Relaxed point defects in BaTi5O11 (P21/c)

Each is one defect in a periodic cell, named by the atoms that it adds and removes. Nearby atoms may have rearranged, and its site needn't be the most stable one. Unless it was free, the lattice is the bulk crystal's, which may come from another functional.

Ti in place of one Ba atom (Ba7O88Ti41, charge +2), loosely relaxed in r2SCAN:
136
Lattice="-6.4271 0 7.5809 -8.662 0 -7.5859 0 -14.092 0" pbc="T T T"
Ti -9.526 -2.237 -6.463
Ti -8.132 -9.51 -6.176
O -8.292 -0.837 -6.039
O -7.87 -5.744 -5.877
O -6.602 -10.679 -5.773
Ti -6.445 -7.194 -5.58
O -10.575 -1.279 -4.936
O -9.294 -10.389 -4.8
O -9.095 -3.409 -4.73
O -7.575 -12.992 -4.587
Ti -9.173 -14.014 -4.462
O -7.545 -8.417 -4.477
O -5.923 -1.101 -4.46
Ti -7.569 -4.593 -4.318
Ti -6.194 -11.737 -4.132
O -6.027 -5.802 -3.998
O -4.442 -10.622 -3.873
O -11.787 -3.442 -3.772
O -4.286 -3.448 -3.739
O -10.177 -8.258 -3.608
Ti -10.144 -2.513 -3.411
O -10.207 -12.981 -3.277
Ti -8.655 -9.473 -3.298
O -8.65 -5.661 -3.12
O -8.73 -1.013 -3.106
O -7.146 -10.69 -2.857
O -6.919 -3.661 -2.815
O -5.52 -12.652 -2.623
Ti -12.738 -4.791 -2.602
Ti -5.143 -4.763 -2.626
O -11.379 -6.007 -2.509
O -3.822 -6.013 -2.517
Ti -11.291 -11.631 -2.418
Ti -3.74 -11.619 -2.365
Ba -13.13 -8.222 -2.053
Ba -5.576 -8.223 -2.058
O -11.059 -1.294 -2.074
O -9.825 -10.476 -1.992
O -2.281 -10.437 -1.978
Ti -9.791 -6.933 -2.04
O -3.54 -1.272 -2.05
O -9.585 -3.383 -1.843
Ba -6.269 -1.177 -1.751
Ti -2.073 -13.924 -1.747
O -8.339 -8.333 -1.734
Ti -9.683 -13.983 -1.543
Ti -8.094 -4.626 -1.438
O -8.038 -13.105 -1.326
Ti -6.695 -11.824 -1.164
O -13.912 -5.564 -1.226
O -6.364 -5.593 -1.223
O -4.95 -10.759 -0.996
O -12.452 -10.719 -1.041
O -12.267 -3.635 -0.972
O -4.713 -3.647 -0.939
O -10.69 -8.114 -0.827
O -3.137 -8.074 -0.817
O -10.758 -12.735 -0.723
O -3.225 -12.718 -0.719
O -9.137 -5.874 -0.631
O -1.573 -5.836 -0.621
Ti -3.242 -2.458 -0.583
Ti -10.827 -2.476 -0.544
Ti -9.427 -9.342 -0.42
Ti -1.885 -9.327 -0.42
O -9.268 -1.19 -0.203
O -1.64 -1.246 -0.248
O -7.614 -10.553 -0.07
O -7.491 -3.557 0.04
O -14.998 -3.471 0.033
O -13.352 -12.873 0.143
O -5.835 -12.893 0.182
Ti -13.184 -4.754 0.415
Ti -5.654 -4.786 0.383
Ti -4.197 -11.685 0.537
Ti -11.889 -11.544 0.549
O -13.512 -8.214 0.604
O -5.956 -8.223 0.598
O -11.943 -1.351 0.62
O -4.322 -1.383 0.667
O -11.941 -5.977 0.792
O -4.391 -5.983 0.799
O -10.351 -10.476 0.924
O -2.856 -10.376 0.911
O -10.154 -3.339 0.977
O -2.552 -3.283 1.031
O -8.733 -8.517 1.189
O -1.176 -8.491 1.189
Ti -8.341 -2.31 1.217
O -7.06 -1.016 1.275
Ti -6.943 -9.534 1.417
Ti -12.92 -0.069 1.634
O -6.751 -5.758 1.714
Ti -5.472 -0.069 1.748
Ba -8.807 -12.914 1.797
O -5.486 -10.692 1.813
O -12.828 -3.613 1.949
O -5.286 -3.623 1.94
O -11.588 -12.799 2.041
Ti -5.303 -7.202 2.003
Ba -9.521 -5.89 2.02
Ba -1.961 -5.9 2.035
O -4.021 -12.805 2.059
Ti -3.915 -2.436 2.269
Ti -11.357 -2.431 2.378
O -11.262 -8.066 2.46
O -3.711 -8.063 2.494
Ti -2.392 -9.356 2.561
Ti -9.924 -9.305 2.579
O -9.595 -1.442 2.565
O -8.17 -10.418 2.795
O -7.946 -3.389 2.829
O -6.37 -13.03 2.979
O -6.44 -8.419 3.091
O -4.798 -1.139 3.153
Ti -6.482 -4.629 3.273
Ti -5.102 -11.791 3.374
O -4.911 -5.806 3.582
O -3.279 -10.604 3.728
O -9.075 -8.269 3.966
Ti -8.871 -2.246 4.167
Ti -7.513 -9.483 4.296
O -9.172 -12.924 4.405
O -7.532 -5.645 4.463
O -7.621 -1.044 4.571
O -6.021 -10.672 4.718
O -5.801 -3.656 4.752
O -4.358 -12.622 4.972
Ti -8.661 -6.91 5.573
O -8.494 -3.395 5.735
Ba -5.171 -1.13 5.75
O -7.226 -8.302 5.823
Ti -7 -4.546 6.148
O -6.887 -13.062 6.169
Ti -5.618 -11.793 6.37
O -6.46 -10.458 7.45

Ti in place of one Ba atom (Ba7O88Ti41, charge +1, atomic moments summing to 0.9 μB), loosely relaxed in r2SCAN:
136
Lattice="-6.4271 0 7.5809 -8.662 0 -7.5859 0 -14.092 0" pbc="T T T"
Ti -9.541 -2.242 -6.449
Ti -8.121 -9.514 -6.173
O -8.308 -0.844 -6.08
O -7.873 -5.749 -5.873
Ti -6.447 -7.198 -5.576
O -10.606 -1.31 -4.945
O -9.287 -10.39 -4.8
O -9.093 -3.415 -4.729
O -7.595 -12.956 -4.608
Ti -9.158 -14.02 -4.492
O -7.538 -8.417 -4.477
O -5.94 -1.113 -4.442
Ti -7.572 -4.593 -4.322
Ti -6.183 -11.756 -4.152
O -6.026 -5.803 -3.996
O -4.427 -10.596 -3.861
O -11.79 -3.449 -3.767
O -4.287 -3.454 -3.742
O -10.174 -8.262 -3.607
Ti -10.139 -2.502 -3.404
O -10.207 -12.988 -3.276
Ti -8.64 -9.493 -3.287
O -8.651 -5.664 -3.12
O -8.743 -1.023 -3.1
O -7.136 -10.681 -2.844
O -6.923 -3.663 -2.813
O -5.515 -12.652 -2.612
Ti -12.73 -4.791 -2.596
Ti -5.147 -4.762 -2.626
O -11.379 -6.012 -2.508
O -3.823 -6.013 -2.514
Ti -11.283 -11.645 -2.419
Ti -3.743 -11.618 -2.369
Ba -13.124 -8.228 -2.056
Ba -5.573 -8.231 -2.062
O -11.078 -1.298 -2.066
O -3.549 -1.273 -2.058
O -9.813 -10.478 -1.989
O -2.275 -10.435 -1.977
Ti -9.784 -6.942 -2.04
O -9.588 -3.388 -1.839
Ti -2.073 -13.923 -1.745
O -8.334 -8.329 -1.736
Ba -6.278 -1.176 -1.742
Ti -9.686 -13.989 -1.566
Ti -8.1 -4.623 -1.44
O -8.041 -13.098 -1.322
Ti -6.693 -11.822 -1.177
O -13.917 -5.568 -1.225
O -6.367 -5.595 -1.221
O -12.444 -10.716 -1.058
O -4.944 -10.751 -0.99
O -12.272 -3.642 -0.968
O -4.721 -3.646 -0.942
O -10.689 -8.116 -0.828
O -3.134 -8.075 -0.82
O -10.758 -12.738 -0.726
O -3.222 -12.716 -0.718
O -9.137 -5.877 -0.63
O -1.575 -5.839 -0.622
Ti -3.246 -2.452 -0.582
Ti -10.834 -2.465 -0.531
Ti -9.424 -9.346 -0.416
Ti -1.88 -9.327 -0.416
O -1.655 -1.246 -0.254
O -9.264 -1.192 -0.209
O -7.611 -10.55 -0.064
O -7.491 -3.557 0.041
O -15.009 -3.481 0.037
O -13.368 -12.865 0.141
O -5.831 -12.891 0.183
Ti -13.186 -4.758 0.412
Ti -5.655 -4.783 0.383
Ti -4.199 -11.682 0.536
Ti -11.891 -11.555 0.538
O -13.509 -8.212 0.602
O -5.95 -8.22 0.597
O -11.935 -1.357 0.638
O -4.326 -1.381 0.67
O -11.94 -5.976 0.794
O -4.39 -5.98 0.8
O -10.348 -10.459 0.925
O -2.851 -10.377 0.912
O -10.153 -3.345 0.982
O -2.569 -3.296 1.023
O -8.723 -8.509 1.187
O -1.171 -8.49 1.19
Ti -8.345 -2.309 1.215
O -7.063 -1.015 1.276
Ti -6.94 -9.532 1.417
O -6.752 -5.757 1.715
Ti -12.933 -0.054 1.669
Ba -8.804 -12.906 1.779
O -13.021 -10.673 1.799
O -5.481 -10.688 1.813
Ti -5.472 -0.067 1.751
O -12.833 -3.616 1.949
O -5.285 -3.623 1.942
O -11.559 -12.786 2.027
Ti -5.3 -7.201 2.006
Ba -9.521 -5.888 2.019
Ba -1.961 -5.901 2.036
O -4.021 -12.807 2.059
Ti -3.907 -2.431 2.279
Ti -11.362 -2.424 2.375
O -11.256 -8.057 2.463
O -3.706 -8.061 2.492
Ti -2.384 -9.357 2.569
Ti -9.924 -9.306 2.574
O -9.597 -1.438 2.565
O -8.165 -10.414 2.793
O -7.948 -3.389 2.829
O -6.372 -13.024 2.976
O -6.434 -8.415 3.092
O -4.807 -1.14 3.159
Ti -6.477 -4.626 3.274
Ti -5.1 -11.789 3.378
O -4.912 -5.806 3.583
O -3.276 -10.607 3.722
O -9.065 -8.261 3.966
Ti -8.876 -2.246 4.167
Ti -7.512 -9.48 4.298
O -9.172 -12.92 4.401
O -7.534 -5.645 4.46
O -7.622 -1.049 4.573
O -6.016 -10.665 4.713
O -5.804 -3.656 4.757
O -4.363 -12.629 4.969
Ti -8.66 -6.911 5.567
O -8.5 -3.397 5.733
O -7.22 -8.3 5.825
Ba -5.178 -1.13 5.772
O -6.891 -13.058 6.159
Ti -7.002 -4.545 6.15
Ti -5.61 -11.793 6.376
O -6.46 -10.455 7.448
